Relaxed structures from a DFT study of B on N's site in BN (F-43m)

They can include metastable forms and reference structures, such as a clean host or a free molecule. Learned potentials proposed many of the starting structures, and made any amorphous part.

The perfect supercell (128 B and 128 N atoms), relaxed in r2SCAN:
256
Lattice="-7.2192 7.2192 7.2192 7.2192 -7.2192 7.2192 7.2192 7.2192 -7.2192" pbc="T T T"
B 7.219 5.414 -5.414
B 5.414 7.219 -5.414
N 4.511 4.512 -4.512
N 8.121 4.512 -4.512
N 6.316 6.317 -4.512
N 4.511 8.122 -4.512
B 3.609 3.61 -3.609
B 7.219 3.61 -3.609
B 5.414 5.414 -3.609
B 3.609 7.219 -3.609
N 4.511 2.707 -2.707
N 8.121 2.707 -2.707
N 2.707 4.512 -2.707
N 6.316 4.512 -2.707
N 4.511 6.317 -2.707
N 2.707 8.122 -2.707
B 3.609 1.805 -1.805
B 7.219 1.805 -1.805
B 10.828 1.805 -1.805
B 1.804 3.61 -1.805
B 5.414 3.61 -1.805
B 9.023 3.61 -1.805
B 3.609 5.414 -1.805
B 7.219 5.414 -1.805
B 1.804 7.219 -1.805
B 5.414 7.219 -1.805
B 3.609 9.024 -1.805
B 1.804 10.829 -1.805
N 0.902 0.902 -0.902
N 4.511 0.902 -0.902
N 8.121 0.902 -0.902
N 11.731 0.902 -0.902
N 2.707 2.707 -0.902
N 6.316 2.707 -0.902
N 9.926 2.707 -0.902
N 0.902 4.512 -0.902
N 4.511 4.512 -0.902
N 8.121 4.512 -0.902
N 2.707 6.317 -0.902
N 6.316 6.317 -0.902
N 0.902 8.122 -0.902
N 4.511 8.122 -0.902
N 2.707 9.926 -0.902
N 0.902 11.731 -0.902
B -0.001 0 0
B 3.609 0 0
B 7.219 0 0
B 10.828 0 0
B 1.804 1.805 0
B 5.414 1.805 0
B 9.023 1.805 0
B -0.001 3.61 0
B 3.609 3.61 0
B 7.219 3.61 0
B 1.804 5.414 0
B 5.414 5.414 0
B -0.001 7.219 0
B 3.609 7.219 0
B 1.804 9.024 0
B -0.001 10.829 0
N 0.902 -0.902 0.903
N 4.511 -0.902 0.903
N 8.121 -0.902 0.903
N 11.731 -0.902 0.903
N -0.903 0.902 0.903
N 2.707 0.902 0.903
N 6.316 0.902 0.903
N 9.926 0.902 0.903
N 0.902 2.707 0.903
N 4.511 2.707 0.903
N 8.121 2.707 0.903
N -0.903 4.512 0.903
N 2.707 4.512 0.903
N 6.316 4.512 0.903
N 0.902 6.317 0.903
N 4.511 6.317 0.903
N -0.903 8.122 0.903
N 2.707 8.122 0.903
N 0.902 9.926 0.903
N -0.903 11.731 0.903
B 3.609 -1.805 1.805
B 7.219 -1.805 1.805
B 10.828 -1.805 1.805
B 1.804 0 1.805
B 5.414 0 1.805
B 9.023 0 1.805
B -0.001 1.805 1.805
B 3.609 1.805 1.805
B 7.219 1.805 1.805
B 10.828 1.805 1.805
B -1.805 3.61 1.805
B 1.804 3.61 1.805
B 5.414 3.61 1.805
B 9.023 3.61 1.805
B -0.001 5.414 1.805
B 3.609 5.414 1.805
B 7.219 5.414 1.805
B -1.805 7.219 1.805
B 1.804 7.219 1.805
B 5.414 7.219 1.805
B -0.001 9.024 1.805
B 3.609 9.024 1.805
B -1.805 10.829 1.805
B 1.804 10.829 1.805
N 4.511 -2.707 2.707
N 8.121 -2.707 2.707
N 2.707 -0.902 2.707
N 6.316 -0.902 2.707
N 9.926 -0.902 2.707
N 0.902 0.902 2.707
N 4.511 0.902 2.707
N 8.121 0.902 2.707
N -0.903 2.707 2.707
N 2.707 2.707 2.707
N 6.316 2.707 2.707
N 9.926 2.707 2.707
N -2.708 4.512 2.707
N 0.902 4.512 2.707
N 4.511 4.512 2.707
N 8.121 4.512 2.707
N -0.903 6.317 2.707
N 2.707 6.317 2.707
N 6.316 6.317 2.707
N -2.708 8.122 2.707
N 0.902 8.122 2.707
N 4.511 8.122 2.707
N -0.903 9.926 2.707
N 2.707 9.926 2.707
B 3.609 -3.61 3.61
B 7.219 -3.61 3.61
B 1.804 -1.805 3.61
B 5.414 -1.805 3.61
B 9.023 -1.805 3.61
B -0.001 0 3.61
B 3.609 0 3.61
B 7.219 0 3.61
B -1.805 1.805 3.61
B 1.804 1.805 3.61
B 5.414 1.805 3.61
B 9.023 1.805 3.61
B -3.61 3.61 3.61
B -0.001 3.61 3.61
B 3.609 3.61 3.61
B 7.219 3.61 3.61
B -1.805 5.414 3.61
B 1.804 5.414 3.61
B 5.414 5.414 3.61
B -3.61 7.219 3.61
B -0.001 7.219 3.61
B 3.609 7.219 3.61
B -1.805 9.024 3.61
B 1.804 9.024 3.61
N 4.511 -4.512 4.512
N 8.121 -4.512 4.512
N 2.707 -2.707 4.512
N 6.316 -2.707 4.512
N 0.902 -0.902 4.512
N 4.511 -0.902 4.512
N 8.121 -0.902 4.512
N -0.903 0.902 4.512
N 2.707 0.902 4.512
N 6.316 0.902 4.512
N -2.708 2.707 4.512
N 0.902 2.707 4.512
N 4.511 2.707 4.512
N 8.121 2.707 4.512
N -4.513 4.512 4.512
N -0.903 4.512 4.512
N 2.707 4.512 4.512
N 6.316 4.512 4.512
N -2.708 6.317 4.512
N 0.902 6.317 4.512
N 4.511 6.317 4.512
N -4.513 8.122 4.512
N -0.903 8.122 4.512
N 2.707 8.122 4.512
B 7.219 -5.414 5.415
B 5.414 -3.61 5.415
B 3.609 -1.805 5.415
B 7.219 -1.805 5.415
B 1.804 0 5.415
B 5.414 0 5.415
B -0.001 1.805 5.415
B 3.609 1.805 5.415
B 7.219 1.805 5.415
B -1.805 3.61 5.415
B 1.804 3.61 5.415
B 5.414 3.61 5.415
B -3.61 5.414 5.415
B -0.001 5.414 5.415
B 3.609 5.414 5.415
B 7.219 5.414 5.415
B -5.415 7.219 5.415
B -1.805 7.219 5.415
B 1.804 7.219 5.415
B 5.414 7.219 5.415
N 6.316 -4.512 6.317
N 4.511 -2.707 6.317
N 2.707 -0.902 6.317
N 6.316 -0.902 6.317
N 0.902 0.902 6.317
N 4.511 0.902 6.317
N -0.903 2.707 6.317
N 2.707 2.707 6.317
N 6.316 2.707 6.317
N -2.708 4.512 6.317
N 0.902 4.512 6.317
N 4.511 4.512 6.317
N -4.513 6.317 6.317
N -0.903 6.317 6.317
N 2.707 6.317 6.317
N 6.316 6.317 6.317
B 5.414 -5.414 7.219
B 3.609 -3.61 7.219
B 1.804 -1.805 7.219
B 5.414 -1.805 7.219
B -0.001 0 7.219
B 3.609 0 7.219
B -1.805 1.805 7.219
B 1.804 1.805 7.219
B 5.414 1.805 7.219
B -3.61 3.61 7.219
B -0.001 3.61 7.219
B 3.609 3.61 7.219
B -5.415 5.414 7.219
B -1.805 5.414 7.219
B 1.804 5.414 7.219
B 5.414 5.414 7.219
N 4.511 -4.512 8.122
N 2.707 -2.707 8.122
N 0.902 -0.902 8.122
N 4.511 -0.902 8.122
N -0.903 0.902 8.122
N 2.707 0.902 8.122
N -2.708 2.707 8.122
N 0.902 2.707 8.122
N 4.511 2.707 8.122
N -4.513 4.512 8.122
N -0.903 4.512 8.122
N 2.707 4.512 8.122
B 3.609 -1.805 9.024
B 1.804 0 9.024
B -0.001 1.805 9.024
B 3.609 1.805 9.024
B -1.805 3.61 9.024
B 1.804 3.61 9.024
N 2.707 -0.902 9.927
N 0.902 0.902 9.927
N -0.903 2.707 9.927
N 2.707 2.707 9.927
B 1.804 -1.805 10.829
B -0.001 0 10.829
B -1.805 1.805 10.829
B 1.804 1.805 10.829
N 0.902 -0.902 11.731
N -0.903 0.902 11.731

A periodic cell (129 B and 127 N atoms), relaxed in r2SCAN:
256
Lattice="-7.2192 7.2192 7.2192 7.2192 -7.2192 7.2192 7.2192 7.2192 -7.2192" pbc="T T T"
N 6.315 8.12 -6.317
B 7.225 5.421 -5.407
B 5.415 7.218 -5.414
N 4.511 4.513 -4.51
N 8.126 4.515 -4.506
N 6.316 6.321 -4.507
N 4.511 8.122 -4.511
B 5.415 5.414 -3.61
B 3.614 7.216 -3.612
N 4.511 2.708 -2.708
N 8.121 2.707 -2.707
N 2.705 4.513 -2.707
N 6.315 4.512 -2.708
N 4.511 6.318 -2.707
N 8.119 6.317 -2.706
N 2.705 8.122 -2.706
B 3.61 1.806 -1.806
B 7.218 1.805 -1.806
B 10.829 1.803 -1.803
B 5.413 3.61 -1.807
B 9.022 3.608 -1.805
B 3.61 5.413 -1.807
B 7.217 5.414 -1.806
B 1.819 7.204 -1.813
B 5.415 7.221 -1.804
B 3.613 9.029 -1.8
B 1.814 10.846 -1.788
N 0.902 0.902 -0.903
N 4.515 0.907 -0.903
N 8.12 0.904 -0.902
N 11.731 0.901 -0.901
N 2.705 2.708 -0.904
N 6.315 2.708 -0.903
N 9.925 2.706 -0.901
N 4.51 4.514 -0.904
N 8.117 4.508 -0.903
N 2.704 6.319 -0.903
N 6.315 6.318 -0.904
N 4.511 8.124 -0.902
N 2.711 9.93 -0.899
N 0.946 11.765 -0.897
B 3.615 0.006 -0.001
B 7.218 0.002 -0.001
B 1.803 1.805 -0.001
B 5.413 1.808 -0.002
B 9.022 1.805 -0.001
B 12.632 1.802 0.001
B 3.606 3.611 -0.002
B 7.215 3.61 -0.002
B 10.826 3.607 0.001
B 1.8 5.413 0.001
B 5.412 5.417 -0.002
B 9.017 5.409 -0.001
B -0.017 7.209 0.017
B 3.611 7.223 0.001
B 1.814 9.041 0.017
B 0.092 10.856 0.028
B 0.001 14.436 0
N 0.907 -0.897 0.905
N 4.516 -0.899 0.904
N 8.121 -0.901 0.903
N 11.73 -0.901 0.903
N 2.708 0.905 0.901
N 6.316 0.905 0.903
N 9.925 0.902 0.903
N 0.897 2.707 0.899
N 4.509 2.709 0.899
N 8.119 2.707 0.903
N 11.729 2.705 0.904
N -0.905 4.509 0.905
N 2.703 4.514 0.898
N 6.314 4.514 0.899
N 9.922 4.507 0.904
N 0.902 6.314 0.902
N 4.51 6.32 0.898
N 8.119 6.316 0.901
N -0.908 8.078 0.937
N 2.709 8.121 0.902
N 0.946 9.932 0.937
N -0.902 11.749 0.92
B 3.614 -1.802 1.808
B 1.805 0.002 1.806
B 5.413 0.004 1.803
B 9.026 -0.003 1.8
B -0.002 1.803 1.804
B 3.604 1.807 1.801
B 7.214 1.809 1.801
B 10.83 1.802 1.804
B -1.807 3.607 1.808
B 1.798 3.608 1.799
B 5.408 3.616 1.799
B 9.02 3.611 1.803
B -0.003 5.41 1.81
B 3.606 5.417 1.8
B 7.216 5.419 1.801
B -1.805 7.199 1.822
B 1.804 7.22 1.807
B 5.415 7.226 1.799
B 0.002 9.021 1.805
B 3.613 9.026 1.81
B -1.803 10.827 1.803
B 1.824 10.828 1.822
N 4.516 -2.706 2.711
N 8.121 -2.707 2.708
N 2.709 -0.901 2.709
N 6.317 -0.9 2.71
N 9.926 -0.902 2.708
N 0.9 0.903 2.707
N 4.512 0.902 2.705
N 8.12 0.903 2.709
N -0.904 2.706 2.709
N 2.694 2.708 2.694
N 6.313 2.711 2.703
N 9.923 2.707 2.71
N -2.709 4.507 2.711
N 0.9 4.511 2.706
N 4.505 4.518 2.695
N 8.121 4.512 2.705
N -0.904 6.303 2.72
N 2.705 6.318 2.705
N 6.315 6.33 2.694
N -2.71 8.116 2.713
N 0.904 8.119 2.712
N 4.513 8.124 2.706
N -0.901 9.925 2.705
N 2.72 9.927 2.72
B 3.615 -3.611 3.616
B 7.218 -3.611 3.611
B 1.805 -1.804 3.612
B 5.413 -1.807 3.613
B 9.026 -1.81 3.607
B -0.001 0.002 3.611
B 3.607 0 3.61
B 7.226 -0.015 3.594
B -1.805 1.805 3.612
B 1.801 1.804 3.607
B 5.397 1.821 3.6
B 9.039 1.797 3.595
B -3.609 3.611 3.614
B 0 3.608 3.611
B 3.592 3.609 3.59
B 7.202 3.626 3.6
B -1.804 5.409 3.616
B 1.802 5.415 3.609
B 5.415 5.431 3.59
B -3.611 7.218 3.612
B 0 7.216 3.613
B 3.608 7.221 3.609
B -1.805 9.023 3.608
B 1.807 9.023 3.613
B -3.61 10.828 3.609
B 0.001 10.828 3.608
N 4.515 -4.513 4.517
N 8.119 -4.512 4.514
N 2.708 -2.709 4.514
N 6.316 -2.707 4.515
N 4.512 -0.905 4.512
N 8.12 -0.901 4.513
N -0.903 0.904 4.514
N 2.702 0.9 4.51
N 6.309 0.916 4.525
N -2.708 2.707 4.515
N 0.902 2.707 4.512
N 4.477 2.712 4.468
N 8.107 2.714 4.526
N -4.51 4.512 4.512
N -0.902 4.508 4.517
N 2.701 4.514 4.507
N 6.311 4.546 4.468
N -2.706 6.316 4.514
N 0.901 6.317 4.514
N 4.509 6.322 4.507
N -4.512 8.123 4.513
N -0.902 8.121 4.512
N 2.707 8.122 4.514
B 7.334 1.689 5.298
B 5.388 3.636 5.32
B 7.218 -5.416 5.415
B 5.413 -3.612 5.418
B 9.022 -3.611 5.415
B 3.604 -1.809 5.417
B 7.214 -1.809 5.419
B 1.801 -0.003 5.414
B 5.397 -0.01 5.431
B 0.001 1.806 5.415
B 3.61 1.802 5.412
B -1.803 3.61 5.418
B 1.807 3.609 5.413
B -3.606 5.419 5.417
B 0.001 5.414 5.416
B 3.603 5.42 5.409
B 7.221 5.414 5.412
B -5.412 7.222 5.414
B -1.804 7.22 5.414
B 1.803 7.221 5.415
B 5.414 7.217 5.413
N 6.315 -4.513 6.318
N 4.509 -2.711 6.319
N 8.119 -2.707 6.317
N 2.694 -0.916 6.318
N 6.312 -0.907 6.321
N 0.902 0.902 6.317
N 4.477 0.858 6.322
N 8.107 0.916 6.324
N -0.902 2.708 6.318
N 2.709 2.705 6.315
N -2.705 4.514 6.319
N 0.903 4.512 6.318
N 4.495 4.528 6.317
N -4.499 6.33 6.318
N -0.901 6.318 6.318
N 2.702 6.321 6.317
N 6.318 6.315 6.315
B 6.18 2.843 6.453
B 7.215 -3.612 7.22
B 5.408 -1.811 7.226
B 0 0.001 7.218
B 3.592 -0.02 7.219
B 5.387 1.711 7.246
B -1.803 1.808 7.22
B 1.807 1.803 7.219
B -3.604 3.616 7.226
B 0.002 3.61 7.22
B 3.611 3.607 7.217
B -5.395 5.431 7.219
B -1.803 5.417 7.221
B 1.805 5.414 7.218
B 5.417 5.413 7.217
B 3.609 7.218 7.219
N 4.505 -0.915 8.128
N -0.902 0.907 8.118
N 2.701 0.897 8.124
N -2.705 2.709 8.124
N 0.903 2.708 8.122
N 4.495 2.707 8.139
N -4.5 4.518 8.128
N -0.901 4.514 8.124
N 2.705 4.513 8.122
B 3.606 -1.81 9.027
B 1.802 -0.001 9.025
B 0.001 1.806 9.024
B 3.603 1.799 9.031
B -1.803 3.611 9.027
B 1.805 3.609 9.024
B 0.002 5.413 9.023
B 3.611 5.412 9.022
N 2.705 -0.904 9.928
N 0.901 0.904 9.926
N -0.901 2.708 9.928
N 2.702 2.707 9.931
B 1.804 -1.803 10.83
B 0 0.003 10.826
B -1.804 1.805 10.83
B 1.803 1.805 10.831
N 0.904 -0.898 11.729
N -0.903 0.902 11.731

The perfect supercell (128 B and 128 N atoms), relaxed in HSE06:
256
Lattice="-7.1926 7.1926 7.1926 7.1926 -7.1926 7.1926 7.1926 7.1926 -7.1926" pbc="T T T"
B 7.192 5.394 -5.394
B 5.394 7.193 -5.394
N 4.495 4.495 -4.495
N 8.091 4.495 -4.495
N 6.293 6.294 -4.495
N 4.495 8.092 -4.495
B 3.596 3.596 -3.596
B 7.192 3.596 -3.596
B 5.394 5.394 -3.596
B 3.596 7.193 -3.596
N 4.495 2.697 -2.697
N 8.091 2.697 -2.697
N 2.697 4.495 -2.697
N 6.293 4.495 -2.697
N 4.495 6.294 -2.697
N 2.697 8.092 -2.697
B 3.596 1.798 -1.798
B 7.192 1.798 -1.798
B 10.788 1.798 -1.798
B 1.798 3.596 -1.798
B 5.394 3.596 -1.798
B 8.99 3.596 -1.798
B 3.596 5.394 -1.798
B 7.192 5.394 -1.798
B 1.798 7.193 -1.798
B 5.394 7.193 -1.798
B 3.596 8.991 -1.798
B 1.798 10.789 -1.798
N 0.898 0.899 -0.899
N 4.495 0.899 -0.899
N 8.091 0.899 -0.899
N 11.687 0.899 -0.899
N 2.697 2.697 -0.899
N 6.293 2.697 -0.899
N 9.889 2.697 -0.899
N 0.898 4.495 -0.899
N 4.495 4.495 -0.899
N 8.091 4.495 -0.899
N 2.697 6.294 -0.899
N 6.293 6.294 -0.899
N 0.898 8.092 -0.899
N 4.495 8.092 -0.899
N 2.697 9.89 -0.899
N 0.898 11.688 -0.899
B -0.001 0 0
B 3.596 0 0
B 7.192 0 0
B 10.788 0 0
B 1.798 1.798 0
B 5.394 1.798 0
B 8.99 1.798 0
B -0.001 3.596 0
B 3.596 3.596 0
B 7.192 3.596 0
B 1.798 5.394 0
B 5.394 5.394 0
B -0.001 7.193 0
B 3.596 7.193 0
B 1.798 8.991 0
B -0.001 10.789 0
N 0.898 -0.899 0.899
N 4.495 -0.899 0.899
N 8.091 -0.899 0.899
N 11.687 -0.899 0.899
N -0.9 0.899 0.899
N 2.697 0.899 0.899
N 6.293 0.899 0.899
N 9.889 0.899 0.899
N 0.898 2.697 0.899
N 4.495 2.697 0.899
N 8.091 2.697 0.899
N -0.9 4.495 0.899
N 2.697 4.495 0.899
N 6.293 4.495 0.899
N 0.899 6.294 0.899
N 4.495 6.294 0.899
N -0.9 8.092 0.899
N 2.697 8.092 0.899
N 0.898 9.89 0.899
N -0.9 11.688 0.899
B 3.596 -1.798 1.798
B 7.192 -1.798 1.798
B 10.788 -1.798 1.798
B 1.798 0 1.798
B 5.394 0 1.798
B 8.99 0 1.798
B -0.001 1.798 1.798
B 3.596 1.798 1.798
B 7.192 1.798 1.798
B 10.788 1.798 1.798
B -1.799 3.596 1.798
B 1.798 3.596 1.798
B 5.394 3.596 1.798
B 8.99 3.596 1.798
B -0.001 5.394 1.798
B 3.596 5.394 1.798
B 7.192 5.394 1.798
B -1.799 7.193 1.798
B 1.798 7.193 1.798
B 5.394 7.193 1.798
B -0.001 8.991 1.798
B 3.596 8.991 1.798
B -1.799 10.789 1.798
B 1.798 10.789 1.798
N 4.495 -2.697 2.697
N 8.091 -2.697 2.697
N 2.697 -0.899 2.697
N 6.293 -0.899 2.697
N 9.889 -0.899 2.697
N 0.898 0.899 2.697
N 4.495 0.899 2.697
N 8.091 0.899 2.697
N -0.9 2.697 2.697
N 2.697 2.697 2.697
N 6.293 2.697 2.697
N 9.889 2.697 2.697
N -2.698 4.495 2.697
N 0.899 4.495 2.697
N 4.495 4.495 2.697
N 8.091 4.495 2.697
N -0.9 6.294 2.697
N 2.697 6.294 2.697
N 6.293 6.294 2.697
N -2.698 8.092 2.697
N 0.898 8.092 2.697
N 4.495 8.092 2.697
N -0.9 9.89 2.697
N 2.697 9.89 2.697
B 3.596 -3.596 3.597
B 7.192 -3.596 3.597
B 1.798 -1.798 3.597
B 5.394 -1.798 3.597
B 8.99 -1.798 3.597
B -0.001 0 3.597
B 3.596 0 3.597
B 7.192 0 3.597
B -1.799 1.798 3.597
B 1.798 1.798 3.597
B 5.394 1.798 3.597
B 8.99 1.798 3.597
B -3.597 3.596 3.597
B -0.001 3.596 3.597
B 3.596 3.596 3.597
B 7.192 3.596 3.597
B -1.799 5.394 3.597
B 1.798 5.394 3.597
B 5.394 5.394 3.597
B -3.597 7.193 3.597
B -0.001 7.193 3.597
B 3.596 7.193 3.597
B -1.799 8.991 3.597
B 1.798 8.991 3.597
N 4.495 -4.495 4.496
N 8.091 -4.495 4.496
N 2.697 -2.697 4.496
N 6.293 -2.697 4.496
N 0.898 -0.899 4.496
N 4.495 -0.899 4.496
N 8.091 -0.899 4.496
N -0.9 0.899 4.496
N 2.697 0.899 4.496
N 6.293 0.899 4.496
N -2.698 2.697 4.496
N 0.898 2.697 4.496
N 4.495 2.697 4.496
N 8.091 2.697 4.496
N -4.496 4.495 4.496
N -0.9 4.495 4.496
N 2.697 4.495 4.496
N 6.293 4.495 4.496
N -2.698 6.294 4.496
N 0.899 6.294 4.496
N 4.495 6.294 4.496
N -4.496 8.092 4.496
N -0.9 8.092 4.496
N 2.697 8.092 4.496
B 7.192 -5.394 5.395
B 5.394 -3.596 5.395
B 3.596 -1.798 5.395
B 7.192 -1.798 5.395
B 1.798 0 5.395
B 5.394 0 5.395
B -0.001 1.798 5.395
B 3.596 1.798 5.395
B 7.192 1.798 5.395
B -1.799 3.596 5.395
B 1.798 3.596 5.395
B 5.394 3.596 5.395
B -3.597 5.394 5.395
B -0.001 5.394 5.395
B 3.596 5.394 5.395
B 7.192 5.394 5.395
B -5.395 7.193 5.395
B -1.799 7.193 5.395
B 1.798 7.193 5.395
B 5.394 7.193 5.395
N 6.293 -4.495 6.294
N 4.495 -2.697 6.294
N 2.697 -0.899 6.294
N 6.293 -0.899 6.294
N 0.898 0.899 6.294
N 4.495 0.899 6.294
N -0.9 2.697 6.294
N 2.697 2.697 6.294
N 6.293 2.697 6.294
N -2.698 4.495 6.294
N 0.898 4.495 6.294
N 4.495 4.495 6.294
N -4.496 6.294 6.294
N -0.9 6.294 6.294
N 2.697 6.294 6.294
N 6.293 6.294 6.294
B 5.394 -5.394 7.193
B 3.596 -3.596 7.193
B 1.798 -1.798 7.193
B 5.394 -1.798 7.193
B -0.001 0 7.193
B 3.596 0 7.193
B -1.799 1.798 7.193
B 1.798 1.798 7.193
B 5.394 1.798 7.193
B -3.597 3.596 7.193
B -0.001 3.596 7.193
B 3.596 3.596 7.193
B -5.395 5.394 7.193
B -1.799 5.394 7.193
B 1.798 5.394 7.193
B 5.394 5.394 7.193
N 4.495 -4.495 8.092
N 2.697 -2.697 8.092
N 0.898 -0.899 8.092
N 4.495 -0.899 8.092
N -0.9 0.899 8.092
N 2.697 0.899 8.092
N -2.698 2.697 8.092
N 0.898 2.697 8.092
N 4.495 2.697 8.092
N -4.496 4.495 8.092
N -0.9 4.495 8.092
N 2.697 4.495 8.092
B 3.596 -1.798 8.991
B 1.798 0 8.991
B -0.001 1.798 8.991
B 3.596 1.798 8.991
B -1.799 3.596 8.991
B 1.798 3.596 8.991
N 2.697 -0.899 9.89
N 0.898 0.899 9.89
N -0.9 2.697 9.89
N 2.697 2.697 9.89
B 1.798 -1.798 10.789
B -0.001 0 10.789
B -1.799 1.798 10.789
B 1.798 1.798 10.789
N 0.898 -0.899 11.688
N -0.9 0.899 11.688
